Relaxed point defects in Sc2Na2Si3O10 (P-1)

Each is one defect in a periodic cell, named by the atoms that it adds and removes. Nearby atoms may have rearranged, and its site needn't be the most stable one. Unless it was free, the lattice is the bulk crystal's, which may come from another functional.

F in place of one O atom (FNa8O39Sc8Si12, charge -1), loosely relaxed in r2SCAN:
68
Lattice="0.977 3.7105 -8.3781 -4.2105 -9.1409 -0.0007 -10.4571 -0.0002 -0.0008" pbc="T T T"
Sc -6.343 -0.841 -8.363
O -2.172 0.796 -7.991
O -2.583 -3.993 -7.859
O -7.818 -3.851 -7.897
Si -3.019 -0.565 -7.937
Na -8.182 2.923 -7.918
Na -2.903 3.072 -7.941
O -6.988 0.904 -7.628
O -9.758 -0.335 -7.404
O -4.554 -0.294 -7.419
Sc -0.494 1.529 -7.109
O -10.629 -5.483 -6.851
O -5.203 -5.575 -6.807
O -2.369 -1.573 -6.768
Sc -5.262 1.792 -6.761
Si -2.583 -3.168 -6.508
O -7.279 -1.641 -6.504
Si -7.733 -3.226 -6.427
F -8.298 -5.748 -6.192
Sc -8.117 0.301 -6.117
O -9.266 1.935 -6.041
O -4.018 -3.363 -5.728
Si -5.135 -4.595 -5.552
Si -10.427 -4.506 -5.624
O -9.204 -3.369 -5.624
O -11.82 -3.571 -5.461
O -6.577 -3.818 -5.372
Na -11.079 -1.243 -5.177
Na -5.239 -1.295 -5.131
O -1.314 1.103 -5.125
O -6.533 1.296 -5.04
Si -3.003 1.318 -4.748
O -10.295 -5.334 -4.206
O -4.649 -5.308 -4.168
O -3.358 -0.269 -4.157
O -9.04 -0.151 -4.205
Sc 0.433 1.813 -4.194
Si -10.861 -6.851 -3.739
O -7.168 -6.779 -3.358
O -12.42 -6.573 -3.275
Na -8.406 -4.21 -3.317
Na -2.634 -4.221 -3.184
O -7.049 -1.536 -2.987
O -1.838 -1.894 -2.854
Si -8.534 -0.836 -2.816
O -4.489 -2.112 -2.722
Si -3.244 -1.014 -2.74
O -9.616 -2.096 -2.607
O -9.991 -7.444 -2.534
O -4.441 -7.379 -2.309
Sc -5.581 -5.738 -2.29
O -6.442 -3.783 -1.865
Si -5.955 -2.221 -1.926
Si -11.057 -2.297 -1.84
O -11.289 -3.89 -1.623
O -8.481 0.154 -1.568
Sc -8.269 -7.166 -1.522
O -3.259 0.023 -1.538
Sc -13.209 -6.975 -1.234
O -9.105 -5.125 -0.971
O -3.908 -5.086 -0.993
O -6.614 -6.306 -0.697
Na -5.515 -8.392 -0.479
O -11.107 -1.455 -0.503
O -5.831 -1.495 -0.508
Na -10.745 -8.45 -0.444
O -11.532 -6.214 -0.375
Si -10.645 -4.884 -0.442

F in place of one O atom (FNa8O39Sc8Si12, atomic moments summing to 0.6 μB), loosely relaxed in r2SCAN:
68
Lattice="0.977 3.7105 -8.3781 -4.2105 -9.1409 -0.0007 -10.4571 -0.0002 -0.0008" pbc="T T T"
Sc -6.364 -0.856 -8.372
O -2.588 -3.975 -7.852
O -7.822 -3.918 -7.855
Si -3.036 -0.536 -7.898
O -2.191 0.824 -7.921
Na -8.211 2.966 -7.923
Na -2.915 3.045 -7.942
O -7.076 0.906 -7.705
O -9.776 -0.336 -7.398
O -4.578 -0.23 -7.384
Sc -0.472 1.551 -7.122
O -10.559 -5.447 -6.889
Sc -5.429 1.799 -6.938
O -5.202 -5.582 -6.791
O -2.4 -1.553 -6.731
Si -2.6 -3.153 -6.499
O -7.276 -1.648 -6.51
Si -7.721 -3.228 -6.415
F -8.187 -6.189 -6.086
Sc -8.141 0.289 -6.127
O -9.246 1.948 -6.046
O -4.031 -3.354 -5.721
Si -10.436 -4.495 -5.628
O -9.18 -3.409 -5.612
Si -5.133 -4.595 -5.54
O -11.823 -3.574 -5.468
O -6.59 -3.845 -5.359
Na -11.015 -1.259 -5.214
Na -5.268 -1.281 -5.12
O -1.261 1.091 -5.083
O -6.506 1.292 -5.09
Si -2.831 1.32 -4.593
Sc -14.165 -7.286 -4.178
O -10.287 -5.346 -4.233
O -4.638 -5.302 -4.154
O -9.039 -0.131 -4.222
O -3.389 -0.206 -4.14
Si -10.829 -6.868 -3.769
O -7.133 -6.761 -3.325
O -12.381 -6.587 -3.278
Na -8.421 -4.194 -3.295
Na -2.591 -4.219 -3.221
O -7.079 -1.546 -3.025
O -1.863 -1.884 -2.871
O -4.517 -2.093 -2.755
Si -8.552 -0.828 -2.831
Si -3.267 -1.012 -2.734
O -9.943 -7.461 -2.574
O -9.646 -2.076 -2.634
O -4.428 -7.356 -2.31
Sc -5.532 -5.697 -2.251
Si -5.985 -2.217 -1.969
O -6.452 -3.78 -1.862
Si -11.076 -2.284 -1.855
O -11.292 -3.879 -1.624
O -8.487 0.156 -1.579
Sc -8.277 -7.168 -1.474
O -3.266 0.027 -1.536
Sc -13.207 -6.972 -1.223
O -9.116 -5.147 -0.958
O -3.921 -5.058 -0.951
O -6.612 -6.301 -0.686
O -5.871 -1.47 -0.559
Na -10.748 -8.424 -0.504
Na -5.521 -8.381 -0.469
O -11.127 -1.443 -0.515
O -11.535 -6.213 -0.377
Si -10.658 -4.878 -0.441
